Relaxed structures from a DFT study of C at the coincidence interface of Ru(0001) with Ta-terminated WC-type TaN(0001)

They can include metastable forms and reference structures, such as a clean host or a free molecule. Learned potentials proposed many of the starting structures, and made any amorphous part.

A slab (CN39Ru96Ta52), relaxed in r2SCAN with the first 42 atoms held:
188
Lattice="10.8172 0 0 -5.4086 9.368 0 0 0 34.49" pbc="T T F"
N 2.883 0.714 13.628
N 8.751 2.142 13.628
N 0.848 2.871 13.631
N 4.58 6.51 13.628
N -3.352 7.194 13.631
N 2.492 8.67 13.631
N 5.404 9.367 13.605
N 5.805 1.44 13.663
N 3.747 3.616 13.663
N 6.661 4.31 13.663
N -1.231 5.018 13.668
N 1.672 5.795 13.668
N -0.453 7.921 13.668
Ta 4.495 0.215 15.116
Ta 7.492 1 15.118
Ta -0.374 1.65 15.082
Ta 2.523 2.375 15.118
Ta 5.404 3.122 15.115
Ta 8.376 3.787 15.116
Ta 0.52 4.523 15.118
Ta 3.342 5.363 15.116
Ta 6.198 5.991 15.118
Ta -1.757 6.651 15.118
Ta 1.225 7.56 15.118
Ta 4.16 8.221 15.082
Ta -3.798 8.863 15.082
Ru 4.09 2.314 17.349
Ru 6.762 2.387 17.349
Ru 5.362 4.665 17.349
Ru 2.726 0.024 17.378
Ru 1.235 2.34 17.374
Ru 9.427 2.351 17.378
Ru 2.607 4.584 17.386
Ru -2.748 4.813 17.386
Ru 4.06 6.991 17.378
Ru -4.005 7.124 17.374
Ru 0.128 9.337 17.386
Ru 2.757 9.27 17.374
Ru 5.404 9.367 17.368
Ru -0.106 4.707 17.526
Ru 1.378 6.925 17.526
Ru -1.285 7.102 17.526
C -0.421 7.926 5.309
Ta 4.575 0.23 6.438
Ta -1.661 6.73 6.439
Ta 1.234 7.448 6.438
Ta 7.481 0.96 6.519
Ta -0.42 1.682 6.505
Ta 2.463 2.428 6.508
Ta 5.417 3.145 6.512
Ta 8.308 3.804 6.509
Ta 0.412 4.567 6.522
Ta 3.338 5.261 6.511
Ta 6.21 6.003 6.508
Ta 4.193 8.179 6.504
Ta -3.746 8.885 6.516
N 2.89 0.729 7.97
N 5.832 1.453 7.975
N 8.728 2.158 7.967
N 0.828 2.889 7.968
N 3.738 3.613 7.974
N 6.646 4.313 7.974
N -1.25 5.022 7.974
N 1.664 5.748 7.976
N 4.583 6.482 7.971
N -3.348 7.209 7.972
N -0.421 7.926 7.991
N 2.507 8.659 7.97
N -5.408 9.366 7.963
Ta 4.57 0.241 9.355
Ta 7.482 0.957 9.366
Ta -0.419 1.681 9.36
Ta 2.493 2.405 9.364
Ta 5.402 3.12 9.371
Ta 8.316 3.84 9.367
Ta 0.411 4.566 9.369
Ta 3.324 5.288 9.369
Ta 6.24 6.002 9.366
Ta -1.669 6.721 9.356
Ta 1.244 7.446 9.356
Ta 4.157 8.166 9.358
Ta -3.745 8.887 9.359
N 10.814 0 10.788
N 2.911 0.722 10.797
N 5.814 1.438 10.807
N 8.732 2.159 10.799
N 0.83 2.887 10.799
N 3.741 3.607 10.81
N 6.655 4.319 10.81
N -1.251 5.044 10.807
N 1.66 5.771 10.807
N 4.575 6.484 10.801
N -3.327 7.199 10.798
N -0.424 7.924 10.8
N 2.485 8.644 10.798
Ta 4.564 0.236 12.237
Ta 7.478 0.959 12.237
Ta -0.416 1.681 12.222
Ta 2.495 2.406 12.236
Ta 5.404 3.121 12.246
Ta 8.323 3.837 12.241
Ta 0.419 4.568 12.246
Ta 3.326 5.293 12.242
Ta 6.24 6 12.237
Ta -1.669 6.717 12.241
Ta 1.237 7.451 12.241
Ta 4.154 8.169 12.221
Ta -3.749 8.883 12.221
Ru 1.349 0.782 19.501
Ru 4.094 0.776 19.525
Ru 6.78 0.801 19.535
Ru 9.457 0.782 19.501
Ru -0.03 3.121 19.548
Ru 2.704 3.091 19.535
Ru 5.403 3.123 19.513
Ru 8.09 3.162 19.525
Ru 4.025 5.43 19.525
Ru 6.726 5.476 19.535
Ru -2.699 7.829 19.548
Ru 2.712 7.787 19.548
Ru 5.402 7.803 19.501
Ru 1.34 5.42 19.597
Ru -1.393 5.492 19.597
Ru 0.036 7.823 19.596
Ru 2.702 0.01 21.64
Ru 8.117 0 21.64
Ru 1.343 2.332 21.64
Ru 4.056 2.337 21.64
Ru 6.756 2.347 21.641
Ru 9.449 2.338 21.64
Ru 5.397 4.681 21.64
Ru 4.059 7.017 21.64
Ru 6.751 7.034 21.639
Ru 5.403 9.367 21.62
Ru 5.417 0.015 21.652
Ru -0.018 4.677 21.678
Ru 2.707 4.663 21.652
Ru 8.087 4.686 21.653
Ru -1.356 7.039 21.678
Ru 1.359 7.018 21.677
Ru 1.344 0.778 23.798
Ru 4.052 0.78 23.804
Ru 6.759 0.783 23.807
Ru 9.462 0.781 23.798
Ru -0.008 3.118 23.802
Ru 2.697 3.118 23.806
Ru 5.402 3.123 23.795
Ru 8.107 3.125 23.805
Ru -1.363 5.465 23.806
Ru 1.348 5.461 23.806
Ru 4.048 5.464 23.805
Ru 6.75 5.468 23.806
Ru -2.715 7.811 23.802
Ru -0.004 7.811 23.806
Ru 2.703 7.808 23.802
Ru 5.401 7.809 23.798
Ru 2.697 0.002 25.942
Ru 5.401 0.002 25.942
Ru 10.81 0 25.942
Ru 1.343 2.341 25.94
Ru 4.051 2.343 25.941
Ru 6.751 2.342 25.941
Ru 9.457 2.34 25.942
Ru -0.008 4.682 25.945
Ru 2.699 4.683 25.942
Ru 5.402 4.682 25.941
Ru 8.104 4.683 25.942
Ru -1.361 7.027 25.945
Ru 1.347 7.026 25.945
Ru 4.051 7.026 25.942
Ru 6.753 7.028 25.94
Ru 2.699 9.367 25.941
Ru 1.347 0.782 27.986
Ru 4.053 0.784 27.988
Ru 6.753 0.78 27.989
Ru 9.458 0.781 27.987
Ru -0.008 3.123 27.985
Ru 2.698 3.124 27.988
Ru 5.402 3.123 27.99
Ru 8.103 3.122 27.988
Ru -1.361 5.466 27.985
Ru 1.346 5.462 27.985
Ru 4.052 5.462 27.988
Ru 6.756 5.464 27.989
Ru -2.71 7.808 27.985
Ru -0.004 7.808 27.985
Ru 2.699 7.805 27.985
Ru 5.404 7.806 27.987

A slab (CN39Ru96Ta52), relaxed in r2SCAN with the first 42 atoms held:
188
Lattice="10.8172 0 0 -5.4086 9.368 0 0 0 34.49" pbc="T T F"
N 2.883 0.714 13.628
N 8.751 2.142 13.628
N 0.848 2.871 13.631
N 4.58 6.51 13.628
N -3.352 7.194 13.631
N 2.492 8.67 13.631
N 5.404 9.367 13.605
N 5.805 1.44 13.663
N 3.747 3.616 13.663
N 6.661 4.31 13.663
N -1.231 5.018 13.668
N 1.672 5.795 13.668
N -0.453 7.921 13.668
Ta 4.495 0.215 15.116
Ta 7.492 1 15.118
Ta -0.374 1.65 15.082
Ta 2.523 2.375 15.118
Ta 5.404 3.122 15.115
Ta 8.376 3.787 15.116
Ta 0.52 4.523 15.118
Ta 3.342 5.363 15.116
Ta 6.198 5.991 15.118
Ta -1.757 6.651 15.118
Ta 1.225 7.56 15.118
Ta 4.16 8.221 15.082
Ta -3.798 8.863 15.082
Ru 4.09 2.314 17.349
Ru 6.762 2.387 17.349
Ru 5.362 4.665 17.349
Ru 2.726 0.024 17.378
Ru 1.235 2.34 17.374
Ru 9.427 2.351 17.378
Ru 2.607 4.584 17.386
Ru -2.748 4.813 17.386
Ru 4.06 6.991 17.378
Ru -4.005 7.124 17.374
Ru 0.128 9.337 17.386
Ru 2.757 9.27 17.374
Ru 5.404 9.367 17.368
Ru -0.106 4.707 17.526
Ru 1.378 6.925 17.526
Ru -1.285 7.102 17.526
Ta 4.573 0.239 6.505
Ta 7.483 0.96 6.504
Ta -0.42 1.682 6.5
Ta 2.493 2.402 6.504
Ta 5.405 3.122 6.507
Ta 8.317 3.843 6.505
Ta 0.412 4.564 6.506
Ta 3.324 5.283 6.505
Ta 6.237 6.003 6.504
Ta -1.667 6.724 6.506
Ta 1.243 7.445 6.506
Ta 4.156 8.165 6.5
Ta -3.747 8.886 6.5
N 10.813 -0.001 7.963
N 2.909 0.721 7.968
N 5.819 1.441 7.972
N 8.732 2.162 7.968
N 0.829 2.884 7.968
N 3.742 3.603 7.972
N 6.653 4.322 7.972
N -1.252 5.043 7.972
N 1.66 5.765 7.972
N 4.573 6.484 7.968
N -3.331 7.203 7.968
N -0.421 7.926 7.972
N 2.49 8.647 7.968
Ta 4.571 0.239 9.365
Ta 7.483 0.96 9.362
Ta -0.419 1.681 9.356
Ta 2.493 2.403 9.362
Ta 5.404 3.122 9.367
Ta 8.318 3.841 9.365
Ta 0.413 4.564 9.366
Ta 3.325 5.285 9.365
Ta 6.238 6.003 9.362
Ta -1.668 6.723 9.366
Ta 1.242 7.446 9.366
Ta 4.156 8.167 9.356
Ta -3.748 8.886 9.356
N 10.813 -0.001 10.786
N 2.908 0.721 10.797
N 5.817 1.44 10.806
N 8.732 2.16 10.797
N 0.832 2.886 10.798
N 3.742 3.606 10.806
N 6.655 4.32 10.806
N -1.249 5.042 10.807
N 1.66 5.768 10.807
N 4.574 6.484 10.797
N -3.33 7.2 10.798
N -0.423 7.924 10.807
N 2.487 8.648 10.798
Ta 4.564 0.237 12.241
Ta 7.479 0.96 12.236
Ta -0.416 1.681 12.221
Ta 2.495 2.406 12.236
Ta 5.404 3.122 12.245
Ta 8.323 3.837 12.241
Ta 0.42 4.567 12.245
Ta 3.326 5.293 12.241
Ta 6.24 6 12.236
Ta -1.669 6.717 12.245
Ta 1.237 7.451 12.245
Ta 4.154 8.169 12.221
Ta -3.75 8.883 12.221
Ru 1.35 0.783 19.508
Ru 4.092 0.776 19.525
Ru 6.779 0.801 19.535
Ru 9.454 0.784 19.507
Ru -0.031 3.12 19.547
Ru 2.703 3.09 19.536
Ru 5.401 3.123 19.511
Ru 8.089 3.161 19.525
Ru 4.024 5.431 19.526
Ru 6.724 5.476 19.535
Ru -2.701 7.829 19.546
Ru 2.712 7.787 19.547
Ru 5.401 7.801 19.508
Ru 1.339 5.42 19.597
Ru -1.395 5.492 19.596
Ru 0.035 7.824 19.596
Ru 2.702 0.012 21.645
Ru 8.113 0.003 21.646
Ru 10.81 0 21.613
Ru 1.343 2.333 21.645
Ru 4.053 2.337 21.641
Ru 6.754 2.348 21.642
Ru 9.443 2.34 21.646
Ru 5.394 4.682 21.641
Ru 4.057 7.015 21.645
Ru 6.746 7.032 21.645
Ru 5.414 0.018 21.651
Ru -0.021 4.678 21.674
Ru 2.707 4.663 21.651
Ru 8.083 4.685 21.651
Ru -1.359 7.04 21.674
Ru 1.356 7.018 21.673
Ru 1.341 0.78 23.803
Ru 4.047 0.781 23.808
Ru 6.756 0.784 23.811
Ru 9.457 0.783 23.803
Ru -0.012 3.119 23.786
Ru 2.693 3.118 23.81
Ru 5.398 3.124 23.799
Ru 8.104 3.125 23.809
Ru -1.367 5.466 23.797
Ru 1.344 5.462 23.798
Ru 4.045 5.466 23.809
Ru 6.746 5.47 23.81
Ru -2.717 7.812 23.786
Ru -0.007 7.812 23.797
Ru 2.699 7.808 23.786
Ru 5.397 7.809 23.803
Ru 2.692 0.003 25.95
Ru 5.396 0.003 25.938
Ru 8.104 0 25.949
Ru 10.806 0.001 25.908
Ru 1.34 2.341 25.949
Ru 4.044 2.343 25.944
Ru 6.749 2.342 25.944
Ru 9.452 2.341 25.95
Ru -0.012 4.69 25.94
Ru 2.695 4.684 25.938
Ru 5.398 4.685 25.944
Ru 8.099 4.684 25.938
Ru -1.359 7.024 25.94
Ru 1.337 7.024 25.94
Ru 6.749 7.029 25.948
Ru 4.047 7.027 25.95
Ru 4.044 0.783 27.995
Ru 6.751 0.777 27.995
Ru 2.688 3.125 27.996
Ru 5.396 3.124 27.989
Ru 8.101 3.122 27.994
Ru -0.013 3.186 27.98
Ru -1.366 5.466 27.982
Ru 1.341 5.463 27.983
Ru 4.047 5.466 27.994
Ru 6.752 5.469 27.996
Ru -2.661 7.778 27.98
Ru -0.01 7.81 27.982
Ru 2.64 7.776 27.981
Ru 1.427 0.832 28.052
Ru 9.366 0.833 28.053
Ru 5.399 7.707 28.052
C 10.805 0.001 29.014
